Relaxed point defects in ZnCdO2 (Pmc21)

Each is one defect in a periodic cell, named by the atoms that it adds and removes. Nearby atoms may have rearranged, and its site needn't be the most stable one. Unless it was free, the lattice is the bulk crystal's, which may come from another functional.

Zn in place of one O atom (Cd16O31Zn17, charge +4), loosely relaxed in r2SCAN:
64
Lattice="-6.7642 5.9906 5.4734 -6.7642 5.9906 -5.4734 -6.7642 -5.9906 5.4734" pbc="T T T"
O -8.481 4.9 -3.275
Zn -6.853 3.903 -2.806
Cd -8.44 7.027 -2.827
Zn -10.142 3.978 -2.729
O -6.732 3.848 -0.863
O -10.137 3.817 -0.748
O -5.076 1.146 -0.553
O -8.409 7.147 -0.628
O -11.837 7.19 -0.484
O -8.494 1.132 -0.387
O -1.659 1.134 -0.393
Cd -11.839 5.065 -0.382
O -11.84 1.048 -0.331
Cd -8.422 5.018 -0.121
Zn -10.08 8.032 -0.057
Zn -6.777 2.092 -0.03
Zn -3.374 2.094 -0.029
Zn -13.498 2.067 0.077
Zn -10.184 2.068 0.081
O -6.808 2.229 1.916
O -3.337 2.228 1.917
O -13.652 8.091 1.893
O -10.031 8.09 1.895
O -11.842 -1.434 2.025
O -13.333 2.291 2.105
O -10.34 2.301 2.109
O -15.399 5.052 2.1
O -8.275 5.054 2.095
O -8.439 -1.093 2.192
O -5.077 -1.001 2.39
Cd -11.833 0.604 2.398
Cd -8.469 1.035 2.638
Zn -6.649 4.028 2.63
Zn -10.067 -2.088 2.667
Zn -6.778 -2.009 2.746
Cd -5.073 1.211 2.742
Zn -14.208 3.85 2.804
Zn -9.459 3.859 2.821
Cd -11.841 7.435 2.776
Cd -15.315 7.11 2.87
Cd -8.363 7.111 2.863
Zn -11.834 2.947 3.548
O -10.183 -2.14 4.611
O -16.794 3.819 4.579
O -13.36 3.844 4.565
O -10.316 3.849 4.574
O -6.89 3.819 4.575
O -6.78 -2.172 4.727
O -11.834 1.234 4.696
O -8.5 1.156 4.837
Cd -18.606 4.809 5.278
Cd -8.495 -0.969 5.354
Cd -11.84 -0.938 5.386
Zn -6.831 2.04 5.412
Zn -13.555 1.985 5.521
Zn -10.112 1.987 5.519
Cd -15.192 4.966 5.477
Cd -8.484 4.972 5.485
Cd -11.842 5.116 5.681
O -13.471 2.22 7.418
O -10.205 2.217 7.416
O -11.836 -0.953 7.612
Zn -10.261 -1.965 8.108
Cd -11.838 1.12 8.363

Zn in place of one O atom (Cd16O31Zn17, charge +3, atomic moments summing to 0.6 μB), loosely relaxed in r2SCAN:
64
Lattice="-6.7642 5.9906 5.4734 -6.7642 5.9906 -5.4734 -6.7642 -5.9906 5.4734" pbc="T T T"
O -8.448 4.931 -3.164
Zn -6.747 3.923 -2.778
Zn -10.119 3.97 -2.677
Cd -8.314 7.081 -2.644
O -6.743 3.758 -0.827
O -1.859 0.971 -0.722
O -10.216 3.768 -0.698
O -11.872 7.32 -0.653
O -8.405 1.001 -0.528
O -5.077 1.025 -0.505
O -11.918 1.221 -0.455
O -8.473 7.107 -0.39
Cd -11.727 5.283 -0.287
Zn -10.005 1.918 -0.106
Cd -8.418 4.893 -0.076
Zn -6.751 1.989 -0.025
Zn -3.389 1.998 -0.031
Zn -10.18 8.132 -0.034
Zn -12.147 2.88 0.919
O -10.483 2.13 1.894
O -3.215 2.144 1.939
O -6.877 2.161 1.928
O -13.527 8.12 1.92
O -10.278 8.177 1.921
O -11.931 4.666 2.039
O -8.514 4.749 2.141
O -11.84 -1.082 2.243
O -15.194 4.854 2.233
O -8.45 -1.101 2.389
O -5.069 -1.051 2.409
Cd -8.678 6.868 2.474
Cd -5.064 1.181 2.592
Cd -8.586 1.088 2.731
Cd -15.211 7.013 2.711
Cd -11.889 6.954 2.749
Zn -10.182 -2.051 2.777
Zn -6.747 -1.957 2.822
Zn -16.882 3.935 2.756
Zn -10.157 3.923 2.774
Zn -6.805 3.943 2.76
Cd -12.068 0.944 2.989
Zn -13.584 4.178 2.993
Zn -6.982 -4.153 4.571
O -10.108 -2.191 4.722
O -10.204 3.785 4.697
O -16.9 3.931 4.705
O -6.812 3.9 4.707
O -13.508 3.77 4.847
O -8.491 1.093 4.944
O -6.615 -2.268 4.975
O -11.89 1.056 5.179
Zn -6.836 2.094 5.435
Cd -11.835 -1.15 5.528
Cd -8.424 -1.044 5.475
Zn -10.155 2.008 5.503
Cd -18.635 5.002 5.497
Cd -15.223 4.908 5.648
Cd -11.8 4.922 5.642
Cd -8.524 4.921 5.559
Zn -13.557 2 5.698
O -10.133 2.203 7.464
O -11.84 -1.187 7.745
O -13.582 2.129 7.759
Cd -11.74 0.936 8.123

One interstitial Zn atom (Cd40O80Zn41, charge +2), relaxed in r2SCAN:
161
Lattice="13.5283 0 0 6.7642 5.9906 -10.9468 6.7642 11.9813 5.4734" pbc="T T T"
O 10.1 8.054 -8.991
O 13.578 8.05 -8.993
O 16.918 8.164 -8.985
O 20.282 8.165 -8.985
O 15.244 4.842 -8.75
O 8.436 4.85 -8.747
O 11.837 4.863 -8.738
O 18.602 4.93 -8.651
O 18.595 10.873 -8.712
O 21.992 10.875 -8.713
Cd 8.398 6.974 -8.174
Cd 11.838 6.999 -8.207
Cd 15.277 6.966 -8.176
Zn 10.087 9.839 -8.227
Zn 13.588 9.838 -8.234
Zn 16.903 9.96 -8.196
Zn 20.284 9.961 -8.196
Cd 18.6 7.088 -8.101
O 13.415 15.772 -6.363
O 23.788 15.767 -6.363
O 10.144 3.825 -6.274
O 13.535 3.824 -6.278
O 10.152 9.821 -6.27
O 13.519 9.814 -6.276
O 11.841 13.199 -6.251
O 16.874 15.774 -6.273
O 20.326 15.779 -6.279
O 6.755 3.843 -6.228
O 16.925 3.834 -6.238
O 16.913 9.787 -6.239
O 20.28 9.786 -6.239
O 8.447 7.095 -5.961
O 11.833 7.089 -5.988
O 15.22 7.09 -5.962
O 15.231 13.047 -5.992
O 21.966 13.047 -5.995
O 18.6 13.052 -6.01
O 18.595 7.081 -5.897
Cd 11.839 11.014 -5.58
Cd 11.841 4.949 -5.479
Zn 10.151 8.016 -5.486
Zn 13.517 8.01 -5.484
Zn 13.603 13.963 -5.458
Zn 16.93 13.975 -5.493
Zn 20.267 13.983 -5.499
Zn 23.602 13.95 -5.465
Cd 15.184 16.881 -5.476
Cd 18.6 16.883 -5.476
Cd 22.019 16.877 -5.477
Cd 5.07 4.946 -5.378
Cd 15.212 4.949 -5.45
Cd 8.471 4.956 -5.446
Zn 6.763 8.007 -5.419
Zn 16.896 8.008 -5.42
Cd 15.222 10.899 -5.444
Cd 18.597 10.923 -5.433
Cd 21.97 10.899 -5.443
Cd 25.363 17.039 -5.334
O 3.415 2.19 -3.553
O 6.745 2.194 -3.551
O 23.709 14.16 -3.552
O 10.165 2.158 -3.535
O 13.525 2.158 -3.537
O 6.764 8.155 -3.456
O 10.147 8.153 -3.53
O 13.529 8.154 -3.527
O 16.907 8.156 -3.457
O 16.919 14.146 -3.544
O 20.288 14.147 -3.549
O 13.499 14.178 -3.545
O 11.844 10.91 -3.362
O 11.838 4.891 -3.257
O 8.477 4.904 -3.226
O 15.2 4.901 -3.23
O 8.462 10.883 -3.213
O 15.221 10.888 -3.214
O 18.604 10.875 -3.202
O 5.072 4.915 -3.135
Zn 6.795 3.972 -2.762
Zn 16.88 3.964 -2.762
Zn 10.187 9.953 -2.794
Zn 13.502 9.955 -2.791
Cd 15.215 13.047 -2.764
Cd 21.986 13.042 -2.767
Zn 16.91 15.938 -2.756
Zn 20.292 15.937 -2.759
Zn 10.166 3.955 -2.748
Zn 13.509 3.956 -2.748
Cd 8.476 7.038 -2.684
Cd 11.837 7.026 -2.727
Cd 15.198 7.034 -2.684
Zn 16.909 9.956 -2.706
Zn 20.299 9.955 -2.706
Cd 11.843 13.007 -2.714
Cd 18.605 13.028 -2.722
Zn 23.689 15.937 -2.709
Zn 13.519 15.956 -2.696
Cd 18.599 7.061 -2.632
O 3.306 3.718 -0.812
O 6.841 3.712 -0.813
O 10.15 3.799 -0.794
O 13.523 3.799 -0.794
O 10.187 9.777 -0.836
O 13.494 9.779 -0.832
O 16.905 9.805 -0.727
O 20.301 9.804 -0.726
O 22.001 13.116 -0.551
O 1.654 1.035 -0.514
O 8.5 1.032 -0.515
O 5.074 1.056 -0.503
O 11.841 1.112 -0.537
O 11.839 7.066 -0.495
O 11.852 13.066 -0.52
O 15.227 13.119 -0.548
O 18.615 13.08 -0.498
O 8.432 7.084 -0.442
O 15.242 7.084 -0.442
O 5.073 7.02 -0.337
Cd 5.076 4.778 -0.187
Cd 8.524 10.98 -0.132
Cd 15.154 10.985 -0.131
Zn 3.362 1.943 0.007
Zn 6.789 1.935 0.005
Zn 10.149 2.023 0.009
Zn 13.533 2.024 0.009
Cd 8.462 4.92 0.003
Cd 11.836 4.921 0.012
Cd 15.209 4.92 0.008
Zn 6.771 8.024 0.047
Zn 10.158 8.006 -0.009
Zn 13.519 8.008 -0.007
Zn 16.902 8.026 0.046
Cd 11.837 10.93 0.01
Cd 18.603 10.958 0.002
Zn 10.168 14.009 -0.023
Zn 13.535 14.015 -0.021
Zn 16.923 14.019 -0.017
Zn 20.311 14.019 -0.019
O 10.12 8.159 1.952
O 13.552 8.158 1.954
O 5.072 4.58 2.075
O 6.646 8.216 2.077
O 17.022 8.214 2.073
O 8.604 10.982 2.12
O 15.08 10.982 2.12
O 8.441 4.89 2.229
O 11.838 10.901 2.221
Cd 5.069 6.641 2.312
O 18.607 10.786 2.276
Zn 7.007 10.118 2.57
Zn 16.678 10.118 2.568
Cd 8.431 7.026 2.73
Cd 11.835 7.02 2.712
Cd 15.239 7.023 2.729
Zn 10.201 9.947 2.728
Zn 13.48 9.951 2.72
Cd 18.609 13.001 2.73
Cd 11.844 13.039 2.752
Cd 8.487 13.104 2.757
Cd 15.199 13.106 2.756
Zn 18.602 8.933 3.569

One O vacancy (Cd40O79Zn40, charge +2), relaxed in r2SCAN:
159
Lattice="13.5283 0 0 6.7642 5.9906 -10.9468 6.7642 11.9813 5.4734" pbc="T T T"
O 10.149 8.137 -8.995
O 20.285 8.138 -8.994
O 13.521 8.168 -8.991
O 16.915 8.169 -8.99
O 11.843 4.834 -8.744
O 18.588 4.834 -8.744
O 8.452 4.887 -8.73
O 15.218 4.891 -8.721
Cd 11.881 6.938 -8.24
Cd 18.554 6.937 -8.239
Cd 8.452 7.007 -8.194
Cd 15.218 7.024 -8.2
Zn 13.601 9.963 -8.228
Zn 16.83 9.964 -8.228
Zn 10.619 9.717 -8.099
Zn 19.815 9.716 -8.094
O 6.765 3.817 -6.267
O 10.146 3.816 -6.265
O 10.152 9.823 -6.272
O 13.513 9.812 -6.28
O 16.924 9.815 -6.28
O 20.284 9.821 -6.267
O 20.315 15.743 -6.292
O 23.652 15.741 -6.291
O 13.526 15.774 -6.268
O 16.914 15.779 -6.268
O 13.542 3.834 -6.225
O 16.898 3.832 -6.226
O 8.454 7.095 -5.986
O 11.822 7.094 -6.021
O 15.218 7.082 -5.968
O 18.613 7.094 -6.019
O 11.837 13.062 -5.968
O 15.221 13.058 -5.988
O 18.601 13.063 -5.967
O 21.981 13.042 -5.93
Cd 8.455 4.941 -5.471
Cd 5.084 4.95 -5.471
Cd 11.825 4.951 -5.47
Zn 10.141 7.997 -5.473
Zn 13.515 8.011 -5.507
Zn 16.92 8.014 -5.509
Zn 20.295 7.994 -5.47
Cd 15.218 10.924 -5.462
Zn 13.541 13.989 -5.471
Zn 16.898 13.995 -5.473
Cd 15.218 16.904 -5.48
Cd 18.621 16.888 -5.495
Cd 21.983 16.9 -5.468
Cd 25.347 16.887 -5.497
Cd 15.221 4.953 -5.394
Cd 11.864 10.943 -5.404
Cd 18.572 10.944 -5.403
Cd 21.982 10.904 -5.425
Zn 20.257 13.997 -5.419
Zn 23.706 13.994 -5.421
O 13.499 8.187 -3.551
O 16.94 8.19 -3.553
O 3.379 2.169 -3.509
O 6.772 2.166 -3.521
O 10.14 2.163 -3.521
O 13.534 2.171 -3.509
O 6.771 8.18 -3.533
O 10.14 8.181 -3.535
O 13.533 14.141 -3.524
O 16.906 14.141 -3.525
O 20.3 14.148 -3.487
O 23.666 14.144 -3.489
O 8.454 4.905 -3.251
O 5.087 4.902 -3.245
O 11.819 4.901 -3.245
O 8.458 10.879 -3.233
O 11.829 10.894 -3.21
O 15.219 10.873 -3.246
O 18.614 10.894 -3.209
O 15.219 4.917 -3.123
Zn 3.43 3.949 -2.764
Zn 6.778 3.96 -2.76
Zn 10.127 3.956 -2.759
Zn 13.478 3.953 -2.765
Cd 18.612 7.044 -2.75
Cd 15.221 7.119 -2.8
Cd 8.455 7.042 -2.735
Cd 11.824 7.043 -2.748
Zn 10.149 9.954 -2.719
Zn 13.523 9.968 -2.737
Zn 16.917 9.971 -2.738
Zn 20.297 9.955 -2.72
Cd 11.846 13.039 -2.698
Cd 15.22 13.015 -2.725
Cd 18.593 13.039 -2.698
Cd 21.982 13.013 -2.692
Zn 13.532 15.929 -2.749
Zn 16.898 15.928 -2.748
Zn 20.307 15.939 -2.71
Zn 23.654 15.933 -2.712
O 3.419 3.788 -0.773
O 6.773 3.788 -0.803
O 10.135 3.787 -0.801
O 13.489 3.787 -0.773
O 10.145 9.809 -0.775
O 13.526 9.809 -0.785
O 16.911 9.811 -0.787
O 20.293 9.81 -0.775
O 1.691 1.088 -0.488
O 5.083 1.068 -0.49
O 8.457 1.069 -0.498
O 11.83 1.067 -0.49
Cd 15.218 4.99 -0.452
O 5.073 7.091 -0.528
O 8.453 7.092 -0.517
O 11.835 7.09 -0.525
O 15.219 7.114 -0.518
O 11.844 13.09 -0.487
O 15.227 13.081 -0.507
O 18.612 13.09 -0.487
O 21.992 13.079 -0.481
Zn 3.391 1.985 -0.015
Zn 6.773 2.006 -0.008
Zn 10.141 2.005 -0.006
Zn 13.52 1.984 -0.014
Cd 5.113 4.962 -0.043
Cd 8.454 4.951 -0.038
Cd 11.795 4.961 -0.041
Zn 6.765 8.017 -0.016
Zn 10.14 8.016 -0.015
Zn 13.507 8.021 -0.03
Zn 16.929 8.023 -0.033
Cd 8.455 10.937 0.017
Cd 11.833 10.949 -0.001
Cd 15.218 10.946 -0.007
Cd 18.605 10.949 0
Zn 10.153 14.005 0.006
Zn 13.542 14.007 -0.003
Zn 16.915 14.005 -0.002
Zn 20.304 14.007 0.006
O 6.764 8.175 1.935
O 10.145 8.175 1.936
O 13.49 8.17 1.926
O 16.947 8.172 1.924
O 5.147 4.934 2.188
O 8.452 4.931 2.187
O 11.76 4.932 2.189
O 8.458 10.887 2.238
O 11.822 10.9 2.224
O 15.222 10.86 2.222
O 18.623 10.9 2.225
Cd 8.454 7.065 2.743
Zn 6.775 9.961 2.724
Zn 10.143 9.962 2.724
Zn 13.494 10.004 2.704
Zn 16.95 10.004 2.706
Cd 15.219 13.01 2.75
Cd 5.1 7.062 2.773
Cd 11.807 7.061 2.774
Cd 8.454 13.016 2.752
Cd 11.844 13.034 2.754
Cd 18.597 13.034 2.753
Cd 15.219 7.483 2.936

One Cd vacancy (Cd39O80Zn40, charge -2), relaxed in r2SCAN:
159
Lattice="13.5283 0 0 6.7642 5.9906 -10.9468 6.7642 11.9813 5.4734" pbc="T T T"
O 10.152 8.152 -8.995
O 13.516 8.18 -9.012
O 16.92 8.179 -9.014
O 20.287 8.153 -8.996
O 15.222 4.897 -8.754
O 8.454 4.88 -8.711
O 11.83 4.888 -8.733
O 18.611 4.89 -8.734
Cd 15.218 7.051 -8.26
O 21.981 10.889 -8.29
Cd 8.454 7.035 -8.216
Cd 11.842 7.034 -8.207
Cd 18.595 7.036 -8.207
Zn 10.14 9.959 -8.237
Zn 13.515 9.974 -8.229
Zn 16.915 9.974 -8.233
Zn 20.293 9.96 -8.239
O 6.764 3.794 -6.272
O 10.147 3.797 -6.272
O 13.53 3.79 -6.327
O 16.911 3.789 -6.326
O 10.214 9.731 -6.251
O 20.219 9.735 -6.253
O 13.532 9.787 -6.269
O 16.901 9.788 -6.272
O 13.529 15.775 -6.28
O 16.909 15.774 -6.28
O 20.282 15.836 -6.27
O 23.682 15.832 -6.269
O 15.218 7.09 -6.051
O 21.984 13.131 -6.088
O 11.863 7.048 -5.988
O 8.454 7.054 -5.984
O 18.575 7.051 -5.988
O 11.838 13.075 -6.014
O 15.219 13.064 -6.003
O 18.602 13.075 -6.015
Cd 21.982 10.949 -5.739
Cd 15.221 4.952 -5.572
Zn 20.31 14.008 -5.554
Zn 23.657 14.005 -5.55
Cd 5.053 4.909 -5.484
Cd 8.454 4.915 -5.463
Cd 11.859 4.907 -5.484
Zn 10.16 7.964 -5.475
Zn 13.543 7.993 -5.468
Zn 16.891 7.995 -5.473
Zn 20.278 7.97 -5.478
Cd 11.839 10.936 -5.489
Cd 15.217 10.922 -5.483
Cd 18.593 10.936 -5.49
Zn 13.524 13.983 -5.5
Zn 16.914 13.982 -5.499
Cd 15.219 16.884 -5.46
Cd 18.576 16.939 -5.481
Cd 25.387 16.937 -5.483
Cd 21.982 16.968 -5.507
O 3.353 2.155 -3.598
O 13.557 2.156 -3.598
O 20.288 14.146 -3.585
O 23.68 14.146 -3.582
O 6.751 2.187 -3.524
O 10.162 2.189 -3.525
O 6.749 8.118 -3.519
O 10.16 8.118 -3.517
O 13.577 8.122 -3.517
O 16.861 8.121 -3.52
O 13.534 14.142 -3.541
O 16.905 14.142 -3.54
O 15.221 4.884 -3.385
O 8.454 10.849 -3.423
O 5.058 4.881 -3.281
O 11.855 4.882 -3.28
O 11.844 10.865 -3.266
O 15.221 10.874 -3.26
O 18.595 10.865 -3.266
O 8.454 4.872 -3.241
Cd 21.983 12.969 -2.858
Zn 13.587 3.957 -2.754
Zn 16.855 3.955 -2.754
Zn 10.121 9.948 -2.82
Zn 13.534 9.919 -2.761
Zn 16.907 9.916 -2.763
Zn 20.316 9.946 -2.819
Cd 11.828 13.009 -2.767
Cd 18.611 13.009 -2.768
Zn 13.525 15.935 -2.752
Zn 16.911 15.936 -2.753
Zn 20.295 15.936 -2.801
Zn 23.679 15.937 -2.8
Zn 6.736 3.982 -2.719
Zn 10.174 3.985 -2.721
Cd 8.454 7.014 -2.731
Cd 11.871 7.01 -2.73
Cd 18.567 7.009 -2.732
Cd 15.22 13.009 -2.729
Cd 15.22 6.917 -2.579
O 3.384 3.742 -0.874
O 13.526 3.744 -0.874
O 6.721 3.872 -0.767
O 10.187 3.873 -0.768
O 10.123 9.81 -0.847
O 13.499 9.849 -0.803
O 16.94 9.849 -0.805
O 20.313 9.809 -0.847
O 21.986 13.05 -0.628
O 1.694 1.035 -0.487
O 5.071 1.094 -0.502
O 8.458 1.149 -0.514
O 11.846 1.094 -0.502
O 5.082 7.102 -0.513
O 8.456 7.093 -0.512
O 11.83 7.102 -0.512
O 11.839 13.076 -0.548
O 15.224 13.069 -0.506
O 18.607 13.077 -0.548
O 15.221 7.195 -0.449
Zn 10.126 13.982 -0.065
Zn 20.319 13.985 -0.066
Zn 3.343 2.068 -0.014
Zn 6.737 2.068 -0.025
Zn 10.179 2.068 -0.027
Zn 13.572 2.07 -0.014
Cd 4.887 4.95 -0.024
Cd 8.454 4.947 0
Cd 12.02 4.947 -0.025
Zn 6.764 8.019 -0.036
Zn 10.148 8.02 -0.036
Zn 13.535 8.024 -0.036
Zn 16.905 8.025 -0.036
Cd 8.453 10.94 -0.008
Cd 11.799 10.941 -0.01
Cd 15.219 10.912 -0.004
Cd 18.638 10.941 -0.009
Zn 13.525 13.986 -0.007
Zn 16.923 13.989 -0.008
O 6.767 8.182 1.926
O 10.142 8.183 1.926
O 13.495 8.228 1.932
O 16.943 8.228 1.932
O 5.071 4.901 2.213
O 8.451 4.904 2.232
O 11.832 4.901 2.211
O 8.455 10.901 2.21
O 11.818 10.929 2.216
O 15.217 10.92 2.225
O 18.618 10.927 2.218
Cd 15.219 7.018 2.52
Cd 5.063 7.037 2.7
Cd 8.455 7.045 2.714
Cd 11.845 7.037 2.699
Zn 6.765 9.97 2.712
Zn 10.145 9.971 2.713
Zn 13.515 10.001 2.72
Zn 16.918 10.001 2.721
Cd 15.221 13.061 2.737
Cd 8.454 13.047 2.777
Cd 11.8 13.077 2.758
Cd 18.639 13.076 2.757

One interstitial O atom (Cd40O81Zn40, charge -2), relaxed in r2SCAN:
161
Lattice="13.5283 0 0 6.7642 5.9906 -10.9468 6.7642 11.9813 5.4734" pbc="T T T"
O 13.578 8.118 -9.004
O 20.243 8.118 -9.001
O 16.91 8.165 -8.994
O 10.147 8.285 -9.041
O 15.207 4.864 -8.737
O 18.607 4.865 -8.738
O 8.467 4.956 -8.705
O 11.823 4.957 -8.706
O 12.065 10.813 -8.46
O 21.758 10.811 -8.459
Zn 10.148 10.18 -8.328
Cd 15.245 6.99 -8.208
Cd 18.574 6.991 -8.205
Cd 8.494 7.136 -8.21
Cd 11.8 7.135 -8.212
Zn 13.69 9.882 -8.153
Zn 20.13 9.884 -8.153
Zn 16.907 9.964 -8.213
O 6.802 3.797 -6.295
O 10.146 3.812 -6.255
O 13.49 3.788 -6.295
O 16.91 3.785 -6.336
O 10.145 9.81 -6.319
O 16.906 9.803 -6.265
O 13.549 15.824 -6.266
O 16.909 15.818 -6.256
O 20.272 15.826 -6.266
O 13.647 9.759 -6.189
O 20.167 9.766 -6.187
O 23.675 15.905 -6.186
O 11.836 13.123 -6.064
O 21.988 13.128 -6.062
O 15.231 7.043 -5.995
O 18.592 7.048 -5.992
O 8.459 7.095 -5.989
O 11.84 7.089 -5.991
O 15.224 13.092 -5.997
O 18.59 13.096 -5.997
Cd 11.88 10.949 -5.672
Cd 21.937 10.952 -5.673
Zn 23.68 14.038 -5.565
Cd 5.073 4.898 -5.54
Cd 15.215 4.893 -5.539
Cd 8.455 4.961 -5.466
Cd 11.839 4.956 -5.466
Zn 13.547 7.974 -5.457
Zn 16.908 8.005 -5.508
Zn 20.278 7.982 -5.459
Zn 10.153 8.057 -5.497
Zn 13.511 14.01 -5.526
Zn 16.905 14.021 -5.479
Zn 20.306 14.01 -5.53
Cd 15.227 16.953 -5.454
Cd 18.592 16.953 -5.456
Cd 21.937 16.997 -5.484
Cd 25.413 16.998 -5.486
Cd 15.261 10.97 -5.417
Cd 18.548 10.973 -5.419
O 3.382 2.158 -3.595
O 16.908 8.185 -3.569
O 23.675 14.123 -3.588
O 13.554 14.163 -3.557
O 20.265 14.162 -3.56
O 6.73 2.226 -3.549
O 10.147 2.246 -3.529
O 13.563 2.226 -3.549
O 6.762 8.173 -3.518
O 10.149 8.173 -3.542
O 13.531 8.172 -3.516
O 16.909 14.186 -3.516
O 8.444 10.881 -3.383
O 11.844 10.884 -3.383
O 5.054 4.893 -3.339
O 15.231 4.892 -3.338
O 8.431 4.924 -3.239
O 11.852 4.922 -3.239
O 15.235 10.903 -3.204
O 18.577 10.903 -3.206
Zn 3.379 3.965 -2.787
Cd 15.239 7.021 -2.762
Cd 18.58 7.023 -2.767
Zn 10.146 10.003 -2.833
Zn 13.514 9.981 -2.774
Zn 20.298 9.983 -2.777
Cd 11.851 13 -2.82
Cd 21.969 12.998 -2.825
Zn 23.671 15.907 -2.821
Zn 13.555 15.955 -2.776
Zn 20.258 15.952 -2.775
Zn 6.716 4.015 -2.738
Zn 10.141 4.036 -2.74
Zn 13.568 4.015 -2.739
Cd 8.454 7.073 -2.718
Cd 11.84 7.07 -2.715
Zn 16.906 9.929 -2.691
Cd 15.224 13.042 -2.699
Cd 18.594 13.041 -2.703
Zn 16.91 15.986 -2.736
O 3.379 3.791 -0.877
O 10.147 9.842 -0.853
O 6.712 3.864 -0.78
O 10.144 3.867 -0.785
O 13.577 3.866 -0.78
O 16.911 9.683 -0.763
O 13.504 9.873 -0.81
O 20.315 9.873 -0.813
O 5.201 7.125 -0.618
O 15.094 7.128 -0.614
O 11.855 13.09 -0.585
O 21.979 13.086 -0.588
O 1.684 1.108 -0.519
O 5.078 1.108 -0.521
O 8.454 1.161 -0.517
O 11.842 1.163 -0.517
O 8.489 7.124 -0.505
O 11.807 7.123 -0.502
O 15.236 13.038 -0.476
O 18.595 13.033 -0.479
Zn 10.152 13.981 -0.072
Zn 3.38 2.067 -0.042
Zn 6.744 2.069 -0.012
Zn 10.147 2.075 -0.004
Zn 13.548 2.072 -0.007
Cd 8.42 4.986 -0.011
Cd 11.867 4.984 -0.008
Zn 6.787 8.064 -0.042
Zn 10.148 8.066 0
Zn 13.507 8.064 -0.035
Cd 15.265 10.857 0.043
Cd 18.556 10.855 0.046
Cd 8.472 10.966 -0.005
Cd 11.82 10.969 -0.005
Zn 13.543 13.989 -0.027
Zn 16.918 13.995 -0.006
Zn 20.29 13.978 -0.027
Cd 5.031 4.974 0.127
Cd 15.258 4.976 0.13
Zn 16.913 7.804 0.088
O 16.91 6.002 1.168
O 6.75 8.2 1.928
O 13.548 8.197 1.934
O 10.148 8.176 1.961
O 16.914 8.481 1.986
O 8.509 4.916 2.201
O 11.779 4.914 2.204
O 8.47 10.905 2.216
O 11.831 10.905 2.216
O 15.176 11.007 2.266
O 18.652 11.006 2.268
Cd 4.969 7.031 2.591
Cd 15.331 7.03 2.593
Cd 8.418 7.049 2.722
Cd 11.877 7.047 2.723
Zn 6.766 9.975 2.719
Zn 10.152 9.967 2.731
Zn 13.537 9.976 2.719
Cd 8.462 13.046 2.736
Cd 11.83 13.047 2.734
Cd 15.203 13.133 2.735
Cd 18.618 13.132 2.735
Zn 16.912 10.163 2.813
